Relaxed point defects in IrAsS (P213)

Each is one defect in a periodic cell, named by the atoms that it adds and removes. Nearby atoms may have rearranged, and its site needn't be the most stable one. Unless it was free, the lattice is the bulk crystal's, which may come from another functional.

One interstitial H atom (As16HIr16S16, charge -1), loosely relaxed in r2SCAN+rVV10:
49
Lattice="5.7941 -5.7941 -5.7941 5.7941 5.7941 -5.7941 5.7941 -5.7941 5.7941" pbc="T T T"
As 12.265 -0.685 -9.385
As 9.361 -2.217 -8.007
S 10.932 0.654 -8.047
As 8.004 -5.111 -6.475
S 12.235 -2.245 -6.451
As 8.016 0.674 -6.464
S 6.504 3.532 -6.459
Ir 8.663 -2.887 -5.78
Ir 14.471 -2.888 -5.777
Ir 11.569 -0.029 -5.822
S 15.108 -6.474 -5.084
As 5.12 -3.596 -5.116
As 10.899 -3.59 -5.119
S 9.336 -0.676 -5.13
As 12.257 -6.472 -3.58
S 8.01 -3.587 -3.581
S 13.849 -3.563 -3.55
As 6.466 -0.692 -3.585
As 12.254 -0.692 -3.579
S 8.029 2.246 -3.561
Ir 8.706 -5.785 -2.927
Ir 14.493 -5.768 -2.91
Ir 11.627 -2.954 -2.91
Ir 5.81 -2.929 -2.888
Ir 8.675 0.054 -2.947
Ir 5.808 2.876 -2.885
S 10.926 -5.126 -2.255
S 5.137 0.655 -2.253
As 9.363 -8.008 -2.224
As 3.58 -2.218 -2.222
As 9.481 -2.096 -2.101
H 10.375 -1.224 -1.21
S 12.233 -8.034 -0.657
As 8.009 -5.116 -0.693
S 6.459 -2.243 -0.667
As 8.014 0.674 -0.684
Ir 11.564 -5.819 -0.026
Ir 2.889 -2.887 0.025
Ir 5.771 -0.024 -0.029
Ir 11.576 -0.017 -0.023
Ir 8.641 -2.914 0.051
S 9.334 -6.463 0.646
S 3.546 -0.671 0.646
As 5.128 -3.584 0.668
As 10.905 -3.581 0.67
S 8.035 -3.563 2.257
Ir 8.699 -5.778 2.877
Ir 5.816 -2.915 2.908
S 5.13 -5.084 3.522

One interstitial H atom (As36HIr36S36, charge +1), relaxed in r2SCAN+rVV10:
109
Lattice="0 -5.7941 -11.5882 -11.5882 0 5.7941 -5.7941 11.5882 0" pbc="T T T"
As -5.114 -0.677 -9.373
S -3.556 -3.551 -9.339
S -3.547 2.238 -9.344
As -5.112 5.074 -9.292
Ir -5.772 -2.916 -8.672
Ir -2.877 0.022 -8.709
Ir -5.78 2.856 -8.663
Ir -8.667 5.811 -8.708
S -6.435 -5.142 -8.043
As -8.006 -2.215 -8.021
As -2.224 -2.213 -8.007
S -6.45 0.646 -8.031
As -8.018 3.566 -8.007
S -6.456 6.454 -8.028
As -9.281 -5.114 -6.52
S -10.929 -2.236 -6.459
S -5.137 -2.239 -6.453
As -9.37 0.679 -6.473
As -3.574 0.678 -6.47
S -10.934 3.551 -6.452
As -9.367 6.472 -6.469
S -5.142 3.545 -6.439
Ir -11.567 -5.772 -5.77
Ir -8.701 -2.875 -5.781
Ir -2.917 -2.875 -5.771
Ir -11.611 -0.019 -5.815
Ir -5.814 -0.02 -5.813
Ir -14.502 2.922 -5.777
Ir -8.714 2.916 -5.77
Ir -2.917 2.917 -5.772
Ir -11.607 5.773 -5.814
Ir -5.816 5.774 -5.812
As -6.461 -3.57 -5.115
As -12.314 -3.491 -5.108
S -8.038 -0.657 -5.14
S -2.244 -0.656 -5.136
S -13.841 -0.643 -5.141
As -12.265 2.221 -5.114
As -6.478 2.216 -5.108
S -13.826 5.129 -5.134
S -8.039 5.135 -5.137
As -6.473 8.013 -5.112
H -10.65 -4.843 -4.908
As -10.909 -0.666 -3.573
As -5.112 -0.675 -3.577
S -3.552 2.242 -3.552
As -10.907 5.116 -3.577
As -5.116 5.118 -3.576
S -9.345 8.036 -3.551
S -9.332 -3.54 -3.536
S -9.345 2.244 -3.549
Ir -11.574 -2.908 -2.873
Ir -8.668 0.022 -2.917
Ir -2.874 0.021 -2.913
Ir -11.566 2.876 -2.876
Ir -5.774 2.879 -2.876
Ir -14.462 5.808 -2.909
Ir -8.671 5.818 -2.918
Ir -11.564 8.672 -2.877
Ir -5.772 8.676 -2.876
As -7.997 -2.206 -2.208
S -12.244 0.655 -2.237
S -6.445 0.656 -2.241
As -13.801 3.569 -2.213
As -8.012 3.578 -2.219
S -12.242 6.448 -2.241
S -6.45 6.45 -2.243
As -8.013 9.368 -2.222
S -10.934 -2.241 -0.655
As -9.37 0.685 -0.682
As -3.58 0.684 -0.685
S -10.933 3.555 -0.657
S -5.148 3.557 -0.659
As -15.159 6.471 -0.669
As -9.37 6.475 -0.679
As -3.578 6.478 -0.685
S -10.931 9.346 -0.656
S -5.137 9.344 -0.649
Ir -11.609 -0.019 -0.02
Ir -5.812 -0.02 -0.021
Ir -8.711 2.922 0.019
Ir -2.939 2.928 0.014
Ir -11.61 5.775 -0.021
Ir -5.815 5.778 -0.022
Ir -14.502 8.714 0.021
Ir -8.706 8.714 0.02
S -8.035 -0.656 0.646
As -12.266 2.223 0.678
As -6.475 2.221 0.68
S -13.83 5.136 0.656
S -8.039 5.141 0.653
As -12.264 8.013 0.68
As -6.479 8.009 0.685
S -8.041 10.939 0.659
As -10.904 -0.681 2.21
S -9.345 2.248 2.237
As -10.91 5.12 2.215
S -15.139 8.035 2.242
S -9.346 8.035 2.243
As -10.904 10.905 2.213
Ir -8.66 0.014 2.852
Ir -11.569 2.881 2.919
Ir -14.466 5.816 2.874
Ir -8.672 5.815 2.876
Ir -11.564 8.668 2.916
S -12.233 0.66 3.549
As -13.813 3.58 3.568
S -12.243 6.448 3.553
As -13.799 9.362 3.566

One interstitial H atom (As36HIr36S36, atomic moments summing to 0.7 μB), loosely relaxed in r2SCAN+rVV10:
109
Lattice="0 -5.7941 -11.5882 -11.5882 0 5.7941 -5.7941 11.5882 0" pbc="T T T"
As -5.108 -0.677 -9.366
As -5.109 5.122 -9.364
S -3.546 -3.546 -9.339
S -3.544 2.247 -9.335
Ir -5.771 -2.92 -8.669
Ir -8.664 0.023 -8.705
Ir -2.871 0.022 -8.707
Ir -5.764 2.88 -8.665
Ir -8.67 5.816 -8.712
S -6.454 -5.138 -8.032
As -8.008 -2.215 -8.003
As -2.211 -2.215 -8.008
S -6.442 0.655 -8.031
As -8.004 3.577 -8.011
S -6.448 6.45 -8.033
As -9.37 -5.107 -6.45
As -9.362 0.683 -6.467
As -3.569 0.685 -6.47
As -9.366 6.479 -6.471
S -10.932 -2.239 -6.442
S -5.138 -2.239 -6.45
S -10.928 3.556 -6.446
S -5.131 3.561 -6.449
Ir -8.709 -2.869 -5.764
Ir -2.911 -2.872 -5.771
Ir -11.604 -0.017 -5.808
Ir -5.808 -0.014 -5.813
Ir -14.498 2.922 -5.762
Ir -8.705 2.927 -5.772
Ir -2.908 2.924 -5.769
Ir -11.607 5.778 -5.814
Ir -5.812 5.783 -5.814
As -12.264 -3.57 -5.104
As -6.473 -3.569 -5.107
S -13.827 -0.657 -5.134
S -8.034 -0.65 -5.13
S -2.241 -0.651 -5.135
As -12.261 2.223 -5.107
As -6.466 2.229 -5.118
S -13.828 5.142 -5.129
S -8.035 5.146 -5.137
As -6.467 8.023 -5.109
As -10.901 -0.675 -3.571
As -5.107 -0.674 -3.578
S -9.344 2.261 -3.552
As -10.906 5.126 -3.572
As -5.106 5.137 -3.578
S -9.331 8.039 -3.55
S -9.345 -3.547 -3.545
S -3.546 2.255 -3.55
Ir -11.564 -2.913 -2.869
Ir -8.678 0.049 -2.928
Ir -2.874 0.029 -2.916
Ir -11.562 2.885 -2.874
Ir -5.764 2.898 -2.887
Ir -14.46 5.822 -2.913
Ir -8.663 5.823 -2.915
Ir -11.541 8.662 -2.885
Ir -5.766 8.677 -2.868
S -6.446 0.719 -2.285
As -7.952 -2.157 -2.157
S -12.237 0.658 -2.237
As -13.799 3.584 -2.213
As -8.01 3.586 -2.218
S -12.239 6.456 -2.236
S -6.442 6.454 -2.235
As -8.002 9.372 -2.219
H -6.861 -1.053 -1.054
S -10.927 -2.238 -0.652
As -9.369 0.687 -0.677
As -3.573 0.679 -0.68
S -5.136 3.549 -0.659
S -10.93 3.556 -0.653
As -15.159 6.483 -0.677
As -9.36 6.468 -0.674
As -3.568 6.476 -0.67
S -10.869 9.302 -0.655
S -5.132 9.35 -0.648
Ir -11.607 -0.012 -0.014
Ir -5.834 -0.044 -0.038
Ir -8.71 2.921 0.027
Ir -2.917 2.918 0.025
Ir -11.602 5.777 -0.013
Ir -5.806 5.77 -0.016
Ir -14.516 8.708 0.05
Ir -8.691 8.702 0.027
Ir -5.816 11.572 -0.009
S -8.085 -0.653 0.724
As -12.263 2.227 0.687
As -6.476 2.219 0.682
S -13.828 5.146 0.66
S -8.03 5.139 0.663
As -12.265 8.014 0.69
As -6.454 8.012 0.688
S -8.039 10.929 0.659
As -10.913 -0.67 2.226
As -10.903 5.121 2.223
S -9.334 8.036 2.249
As -10.909 10.91 2.222
S -9.344 2.249 2.256
S -15.137 8.042 2.261
Ir -8.681 0.028 2.9
Ir -11.563 2.882 2.924
Ir -14.458 5.823 2.886
Ir -11.56 8.672 2.921
S -12.242 0.659 3.564
As -13.8 3.58 3.58
S -12.235 6.451 3.56
As -13.801 9.37 3.59
